Relaxed structures: Pm-3m PdCu3(110) on Pnma Cr3C2(001)

3 cells of PdCu3(110) on 4 of Cr3C2(001), with [1-10] along [100]; the film is strained by +4.8% and +1.5% in the plane and −1.4% along its normal. The learned potential PET-MAD placed the film on the substrate, for up to three pairs of terminations. DFT then relaxed up to 6 Å on each side of the interface, with the rest of the substrate held and the rest of the film rigid, and the same atoms of each slab alone.

The interface (32 C, 48 Cr, 45 Cu and 15 Pd atoms), relaxed in r2SCAN+rVV10:
140
Lattice="0 5.4321 0 -11.1592 0 0 0 0 35.84" pbc="T T F"
C -9.071 3.154 6.556
C -6.281 3.154 6.556
C -3.492 3.154 6.556
C -0.702 3.154 6.556
Cr -10.465 1.8 6.716
Cr -7.676 1.8 6.716
Cr -4.886 1.8 6.716
Cr -2.096 1.8 6.716
Cr -10.464 4.395 7.098
Cr -7.675 4.395 7.098
Cr -4.885 4.395 7.098
Cr -2.095 4.395 7.098
C -9.069 0.463 7.286
C -6.279 0.463 7.286
C -3.49 0.463 7.286
C -0.7 0.463 7.286
Cr -9.067 2.804 8.644
Cr -6.277 2.804 8.644
Cr -3.488 2.804 8.644
Cr -0.698 2.804 8.644
Cr -10.465 0.763 8.861
Cr -7.675 0.763 8.861
Cr -4.885 0.763 8.861
Cr -2.095 0.763 8.861
C -10.462 4.19 9.09
C -7.673 4.19 9.09
C -4.883 4.19 9.09
C -2.093 4.19 9.09
C -9.069 1.323 10.223
C -6.279 1.323 10.223
C -3.489 1.323 10.223
C -0.699 1.323 10.223
Cr -9.069 4.733 10.444
Cr -6.279 4.733 10.444
Cr -3.49 4.733 10.444
Cr -0.7 4.733 10.444
Cr -10.464 2.659 10.822
Cr -7.674 2.659 10.822
Cr -4.884 2.659 10.822
Cr -2.094 2.659 10.822
C -10.463 4.909 11.959
C -7.671 4.906 11.967
C -4.884 4.902 11.972
C -2.097 4.906 11.967
Cr -9.066 1.023 12.242
Cr -6.274 1.023 12.247
Cr -3.494 1.023 12.247
Cr -0.701 1.023 12.242
Cr -9.065 3.76 12.787
Cr -6.276 3.75 12.793
Cr -3.492 3.751 12.793
Cr -0.702 3.76 12.786
C -10.463 2.208 13.024
C -7.669 2.197 13.041
C -2.099 2.197 13.041
C -4.884 2.198 13.054
Cr -10.463 5.343 14.196
Cr -7.668 5.367 14.231
Cr -2.099 5.366 14.229
Cr -4.883 5.371 14.26
Cr -6.269 2.036 14.583
Cr -3.498 2.036 14.582
Cr -9.062 2.051 14.556
Cr -0.705 2.052 14.555
C -9.071 3.998 14.858
C -6.281 4.038 14.863
C -3.486 4.037 14.863
C -0.697 3.996 14.857
C -10.463 1.38 15.746
C -7.691 1.395 15.839
C -2.075 1.398 15.838
C -4.883 1.359 15.866
Cr -7.678 3.438 16.132
Cr -4.883 3.42 16.076
Cr -2.089 3.439 16.14
Cr -9.121 0.103 16.233
Cr -0.649 0.102 16.226
Cr -10.463 3.429 16.268
Cr -6.342 0.109 16.414
Cr -3.421 0.111 16.408
Pd -4.864 1.737 18.038
Pd -8.446 1.774 18.001
Pd -1.272 1.778 18
Cu -8.504 4.403 18.215
Cu -4.864 4.449 18.219
Cu -1.211 4.401 18.215
Cu -10.439 0.368 19.159
Cu -10.438 3.049 19.21
Cu -6.708 0.396 19.338
Cu -3.011 0.395 19.333
Cu -6.677 3.12 19.367
Cu -3.045 3.119 19.362
Cu -1.113 1.759 20.55
Cu -8.606 1.76 20.551
Cu -4.859 1.771 20.592
Pd -8.609 4.478 20.634
Pd -1.111 4.477 20.634
Pd -4.858 4.503 20.664
Cu -10.439 0.431 21.835
Cu -10.439 3.103 21.849
Cu -6.736 0.421 21.864
Cu -2.981 0.421 21.863
Cu -6.731 3.121 21.873
Cu -2.986 3.12 21.872
Pd -8.579 1.764 23.125
Pd -4.859 1.764 23.125
Pd -1.139 1.764 23.125
Cu -8.579 4.48 23.125
Cu -4.859 4.48 23.125
Cu -1.139 4.48 23.125
Cu -10.439 0.406 24.403
Cu -6.719 0.406 24.403
Cu -2.999 0.406 24.403
Cu -10.439 3.122 24.403
Cu -6.719 3.122 24.403
Cu -2.999 3.122 24.403
Cu -8.58 1.764 25.677
Cu -4.86 1.764 25.677
Cu -1.141 1.764 25.677
Pd -8.578 4.48 25.658
Pd -4.858 4.48 25.658
Pd -1.138 4.48 25.658
Cu -10.439 0.421 26.886
Cu -6.719 0.421 26.886
Cu -3 0.421 26.886
Cu -10.438 3.109 26.886
Cu -6.718 3.109 26.886
Cu -2.998 3.109 26.886
Cu -8.58 4.481 28.233
Cu -4.86 4.481 28.233
Cu -1.14 4.481 28.233
Pd -8.579 1.764 28.262
Pd -4.859 1.764 28.262
Pd -1.14 1.764 28.262
Cu -10.44 0.317 29.284
Cu -6.72 0.317 29.284
Cu -3.001 0.317 29.284
Cu -10.44 3.211 29.284
Cu -6.721 3.211 29.284
Cu -3.001 3.211 29.284

The strained slab of Pm-3m PdCu3(110) alone (45 Cu and 15 Pd atoms), relaxed in r2SCAN+rVV10:
60
Lattice="0 5.4321 0 -11.1592 0 0 0 0 25.6" pbc="T T F"
Pd -8.568 1.767 7.22
Pd -4.849 1.767 7.22
Pd -1.129 1.767 7.22
Cu -8.569 4.482 7.272
Cu -4.849 4.482 7.272
Cu -1.129 4.482 7.272
Cu -10.428 0.411 8.416
Cu -6.709 0.411 8.416
Cu -2.989 0.411 8.416
Cu -10.428 3.124 8.416
Cu -6.708 3.124 8.416
Cu -2.989 3.124 8.416
Cu -8.568 1.768 9.698
Cu -4.848 1.768 9.698
Cu -1.129 1.768 9.698
Pd -8.568 4.484 9.722
Pd -4.848 4.484 9.722
Pd -1.129 4.484 9.722
Cu -10.428 0.411 10.97
Cu -6.708 0.411 10.97
Cu -2.989 0.411 10.97
Cu -10.428 3.125 10.97
Cu -6.708 3.125 10.97
Cu -2.989 3.125 10.97
Pd -8.568 1.767 12.226
Pd -4.848 1.767 12.226
Pd -1.129 1.767 12.226
Cu -8.568 4.483 12.226
Cu -4.848 4.483 12.226
Cu -1.129 4.483 12.226
Cu -10.428 0.409 13.504
Cu -6.708 0.409 13.504
Cu -2.989 0.409 13.504
Cu -10.428 3.125 13.504
Cu -6.708 3.125 13.504
Cu -2.989 3.125 13.504
Cu -8.569 1.768 14.779
Cu -4.85 1.768 14.779
Cu -1.13 1.768 14.779
Pd -8.567 4.484 14.759
Pd -4.847 4.484 14.759
Pd -1.128 4.484 14.759
Cu -10.428 0.424 15.987
Cu -6.709 0.424 15.987
Cu -2.989 0.424 15.987
Cu -10.427 3.112 15.988
Cu -6.707 3.112 15.988
Cu -2.988 3.112 15.988
Cu -8.569 4.484 17.335
Cu -4.849 4.484 17.335
Cu -1.13 4.484 17.335
Pd -8.569 1.767 17.363
Pd -4.849 1.767 17.363
Pd -1.129 1.767 17.363
Cu -10.43 0.32 18.385
Cu -6.71 0.32 18.385
Cu -2.99 0.32 18.385
Cu -10.43 3.214 18.386
Cu -6.71 3.214 18.386
Cu -2.99 3.214 18.386

The interface (32 C, 48 Cr, 45 Cu and 15 Pd atoms), relaxed in r2SCAN+rVV10:
140
Lattice="0 5.4321 0 -11.1592 0 0 0 0 35.84" pbc="T T F"
C -9.071 3.154 6.587
C -6.281 3.154 6.587
C -3.492 3.154 6.587
C -0.702 3.154 6.587
Cr -10.465 1.8 6.748
Cr -7.676 1.8 6.748
Cr -4.886 1.8 6.748
Cr -2.096 1.8 6.748
Cr -10.464 4.395 7.129
Cr -7.675 4.395 7.129
Cr -4.885 4.395 7.129
Cr -2.095 4.395 7.129
C -9.069 0.463 7.317
C -6.279 0.463 7.317
C -3.49 0.463 7.317
C -0.7 0.463 7.317
Cr -9.067 2.804 8.675
Cr -6.277 2.804 8.675
Cr -3.488 2.804 8.675
Cr -0.698 2.804 8.675
Cr -10.465 0.763 8.892
Cr -7.675 0.763 8.892
Cr -4.885 0.763 8.892
Cr -2.095 0.763 8.892
C -10.462 4.19 9.121
C -7.673 4.19 9.121
C -4.883 4.19 9.121
C -2.093 4.19 9.121
C -9.069 1.323 10.254
C -6.279 1.323 10.254
C -3.489 1.323 10.254
C -0.699 1.323 10.254
Cr -9.069 4.733 10.475
Cr -6.279 4.733 10.475
Cr -3.49 4.733 10.475
Cr -0.7 4.733 10.475
Cr -10.464 2.659 10.853
Cr -7.674 2.659 10.853
Cr -4.884 2.659 10.853
Cr -2.094 2.659 10.853
C -10.464 4.916 11.993
C -7.674 4.906 11.999
C -4.884 4.901 12.003
C -2.094 4.906 11.999
Cr -9.071 1.024 12.276
Cr -6.278 1.018 12.276
Cr -3.49 1.019 12.276
Cr -0.697 1.024 12.277
Cr -6.279 3.744 12.815
Cr -3.489 3.745 12.816
Cr -9.07 3.762 12.819
Cr -0.699 3.763 12.819
C -10.464 2.215 13.057
C -7.671 2.197 13.072
C -4.884 2.189 13.085
C -2.097 2.197 13.071
Cr -10.464 5.328 14.241
Cr -7.675 5.369 14.264
Cr -4.884 5.38 14.279
Cr -2.093 5.367 14.264
Cr -6.28 2.034 14.612
Cr -3.488 2.035 14.611
Cr -9.062 2.052 14.588
Cr -0.706 2.052 14.588
C -9.07 4.001 14.905
C -6.28 4.043 14.864
C -3.488 4.042 14.866
C -0.699 4 14.907
C -10.464 1.379 15.768
C -7.696 1.398 15.889
C -4.884 1.375 15.909
C -2.071 1.399 15.887
Cr -7.655 3.433 16.149
Cr -4.884 3.424 16.066
Cr -2.113 3.433 16.156
Cr -9.123 0.118 16.295
Cr -0.647 0.118 16.293
Cr -10.463 3.406 16.308
Cr -6.327 0.109 16.428
Cr -3.438 0.111 16.423
Cu -8.47 1.831 17.945
Cu -1.26 1.836 17.947
Cu -4.87 1.73 17.959
Cu -8.563 4.277 18.229
Cu -1.168 4.274 18.231
Cu -4.868 4.393 18.2
Pd -10.447 0.403 18.96
Cu -10.443 3.037 19.125
Pd -6.741 0.386 19.18
Pd -2.991 0.387 19.173
Cu -6.656 3.076 19.156
Cu -3.079 3.076 19.155
Cu -8.6 1.815 20.433
Cu -1.133 1.817 20.433
Cu -4.866 1.776 20.464
Cu -8.619 4.598 20.56
Cu -4.865 4.567 20.566
Cu -1.114 4.599 20.56
Cu -10.446 0.505 21.667
Cu -6.737 0.485 21.731
Cu -2.995 0.486 21.729
Pd -10.446 3.188 21.713
Pd -6.736 3.183 21.706
Pd -2.996 3.183 21.706
Cu -8.586 1.831 22.982
Cu -4.866 1.831 22.982
Cu -1.146 1.831 22.982
Cu -8.586 4.547 22.982
Cu -4.866 4.547 22.982
Cu -1.146 4.547 22.982
Pd -10.446 0.473 24.26
Pd -6.726 0.473 24.26
Pd -3.006 0.473 24.26
Cu -10.446 3.189 24.26
Cu -6.726 3.189 24.26
Cu -3.006 3.189 24.26
Cu -8.585 1.829 25.511
Cu -4.866 1.829 25.511
Cu -1.146 1.829 25.511
Cu -8.586 4.55 25.512
Cu -4.866 4.55 25.512
Cu -1.146 4.55 25.512
Cu -10.449 0.472 26.781
Cu -6.729 0.472 26.781
Cu -3.009 0.472 26.781
Pd -10.446 3.189 26.77
Pd -6.726 3.189 26.77
Pd -3.006 3.189 26.77
Cu -8.584 1.83 28.073
Cu -4.865 1.83 28.073
Cu -1.145 1.83 28.073
Cu -8.587 4.548 28.071
Cu -4.867 4.548 28.071
Cu -1.147 4.548 28.071
Cu -10.444 3.185 29.226
Cu -6.725 3.185 29.226
Cu -3.005 3.185 29.226
Pd -10.445 0.471 29.268
Pd -6.726 0.471 29.268
Pd -3.006 0.471 29.268

The strained slab of Pm-3m PdCu3(110) alone (45 Cu and 15 Pd atoms), relaxed in r2SCAN+rVV10:
60
Lattice="0 5.4321 0 -11.1592 0 0 0 0 25.6" pbc="T T F"
Cu -8.585 1.884 7.216
Cu -4.865 1.884 7.216
Cu -1.145 1.884 7.216
Cu -8.585 4.423 7.217
Cu -4.865 4.423 7.217
Cu -1.145 4.423 7.217
Pd -10.444 0.438 8.239
Pd -6.724 0.438 8.239
Pd -3.004 0.438 8.239
Cu -10.444 3.154 8.266
Cu -6.724 3.154 8.266
Cu -3.005 3.154 8.266
Cu -8.583 1.782 9.614
Cu -4.863 1.782 9.614
Cu -1.144 1.782 9.614
Cu -8.584 4.526 9.615
Cu -4.864 4.526 9.615
Cu -1.144 4.526 9.615
Cu -10.444 0.437 10.822
Cu -6.725 0.437 10.822
Cu -3.005 0.437 10.822
Pd -10.443 3.153 10.841
Pd -6.723 3.153 10.841
Pd -3.003 3.153 10.841
Cu -8.584 1.795 12.098
Cu -4.864 1.795 12.098
Cu -1.144 1.795 12.098
Cu -8.584 4.511 12.098
Cu -4.864 4.511 12.098
Cu -1.144 4.511 12.098
Pd -10.443 0.437 13.376
Pd -6.724 0.437 13.376
Pd -3.004 0.437 13.376
Cu -10.443 3.153 13.376
Cu -6.724 3.153 13.376
Cu -3.004 3.153 13.376
Cu -8.583 1.793 14.627
Cu -4.864 1.793 14.627
Cu -1.144 1.793 14.627
Cu -8.583 4.514 14.628
Cu -4.864 4.514 14.628
Cu -1.144 4.514 14.628
Cu -10.447 0.436 15.897
Cu -6.727 0.436 15.897
Cu -3.007 0.436 15.897
Pd -10.444 3.153 15.886
Pd -6.724 3.153 15.886
Pd -3.004 3.153 15.886
Cu -8.582 1.794 17.189
Cu -4.862 1.794 17.189
Cu -1.143 1.794 17.189
Cu -8.585 4.512 17.187
Cu -4.865 4.512 17.187
Cu -1.145 4.512 17.187
Cu -10.442 3.149 18.342
Cu -6.723 3.149 18.342
Cu -3.003 3.149 18.342
Pd -10.443 0.435 18.384
Pd -6.723 0.435 18.384
Pd -3.004 0.435 18.384

The interface (32 C, 48 Cr, 45 Cu and 15 Pd atoms), relaxed in r2SCAN+rVV10:
140
Lattice="0 5.4321 0 -11.1592 0 0 0 0 35.84" pbc="T T F"
Cr -10.46 5.384 6.571
Cr -7.67 5.384 6.571
Cr -4.88 5.384 6.571
Cr -2.09 5.384 6.571
Cr -9.071 1.985 6.746
Cr -6.281 1.985 6.746
Cr -3.491 1.985 6.746
Cr -0.701 1.985 6.746
C -9.065 4.061 6.996
C -6.275 4.061 6.996
C -3.486 4.061 6.996
C -0.696 4.061 6.996
C -10.464 1.438 8.025
C -7.674 1.438 8.025
C -4.884 1.438 8.025
C -2.095 1.438 8.025
Cr -10.461 3.42 8.238
Cr -7.671 3.42 8.238
Cr -4.881 3.42 8.238
Cr -2.092 3.42 8.238
Cr -9.067 0.064 8.626
Cr -6.277 0.064 8.626
Cr -3.487 0.064 8.626
Cr -0.697 0.064 8.626
C -9.066 3.276 9.805
C -6.276 3.276 9.805
C -3.486 3.276 9.805
C -0.697 3.276 9.805
Cr -10.461 1.73 10.072
Cr -7.672 1.73 10.072
Cr -4.882 1.73 10.072
Cr -2.092 1.73 10.072
Cr -10.462 4.431 10.611
Cr -7.672 4.431 10.611
Cr -4.882 4.431 10.611
Cr -2.093 4.431 10.611
C -9.066 0.556 10.876
C -6.277 0.556 10.876
C -3.487 0.556 10.876
C -0.697 0.556 10.876
Cr -3.496 2.802 12.046
Cr -0.688 2.802 12.047
Cr -9.057 2.808 12.065
Cr -6.286 2.808 12.065
Cr -10.448 0.746 12.402
Cr -7.672 0.747 12.414
Cr -4.896 0.746 12.401
Cr -2.091 0.744 12.389
C -10.451 4.156 12.626
C -7.672 4.161 12.638
C -4.892 4.155 12.626
C -2.091 4.153 12.615
C -3.49 1.305 13.722
C -0.694 1.305 13.723
C -9.062 1.305 13.76
C -6.281 1.305 13.759
Cr -9.064 4.716 14.016
Cr -6.279 4.716 14.015
Cr -3.492 4.72 13.966
Cr -0.692 4.719 13.968
Cr -10.463 2.655 14.201
Cr -7.671 2.658 14.233
Cr -4.88 2.655 14.201
Cr -2.092 2.653 14.166
C -10.463 5.012 15.493
C -7.671 4.992 15.522
C -4.88 5.012 15.491
C -2.091 5.026 15.454
Cr -9.08 1.071 15.833
Cr -6.263 1.072 15.829
Cr -3.467 1.076 15.767
Cr -0.717 1.076 15.77
Cr -3.435 3.721 16.125
Cr -0.751 3.721 16.131
C -4.862 2.348 16.228
C -10.48 2.35 16.223
C -7.671 2.376 16.216
C -2.092 2.346 16.257
Cr -9.127 3.736 16.27
Cr -6.212 3.736 16.268
Pd -11.129 5.156 18.043
Pd -7.66 5.186 17.985
Cu -11.113 2.349 18.082
Cu -4.182 2.341 18.079
Cu -7.657 2.395 18.132
Pd -4.151 5.15 18.056
Cu -2.065 0.996 19.15
Cu -2.062 3.802 19.083
Cu -9.435 3.79 19.337
Cu -5.867 3.79 19.327
Cu -9.436 1.043 19.4
Cu -5.864 1.039 19.392
Pd -3.887 2.417 20.523
Pd -0.251 2.417 20.527
Cu -3.898 5.124 20.544
Cu -0.238 5.125 20.538
Pd -7.647 2.425 20.625
Cu -7.648 5.129 20.567
Cu -2.069 1.049 21.799
Cu -9.534 3.771 21.839
Cu -5.76 3.772 21.836
Cu -2.068 3.782 21.797
Cu -9.534 1.07 21.858
Cu -5.76 1.069 21.854
Cu -7.647 2.414 23.083
Cu -3.928 2.414 23.083
Cu -0.208 2.414 23.083
Pd -7.647 5.131 23.083
Pd -3.928 5.131 23.083
Pd -0.208 5.131 23.083
Cu -9.507 1.056 24.361
Cu -5.788 1.056 24.361
Cu -2.068 1.056 24.361
Cu -9.507 3.773 24.361
Cu -5.788 3.773 24.361
Cu -2.068 3.773 24.361
Pd -7.646 2.415 25.616
Pd -3.927 2.415 25.616
Pd -0.207 2.415 25.616
Cu -7.649 5.131 25.636
Cu -3.929 5.131 25.636
Cu -0.21 5.131 25.636
Cu -9.507 1.044 26.845
Cu -5.787 1.044 26.845
Cu -2.067 1.044 26.845
Cu -9.508 3.787 26.844
Cu -5.788 3.787 26.844
Cu -2.068 3.787 26.844
Cu -7.649 2.415 28.192
Cu -3.929 2.415 28.192
Cu -0.209 2.415 28.192
Pd -7.648 5.13 28.22
Pd -3.928 5.13 28.22
Pd -0.209 5.13 28.22
Cu -9.509 1.145 29.243
Cu -5.789 1.145 29.243
Cu -2.07 1.145 29.243
Cu -9.509 3.683 29.242
Cu -5.789 3.683 29.242
Cu -2.07 3.683 29.242
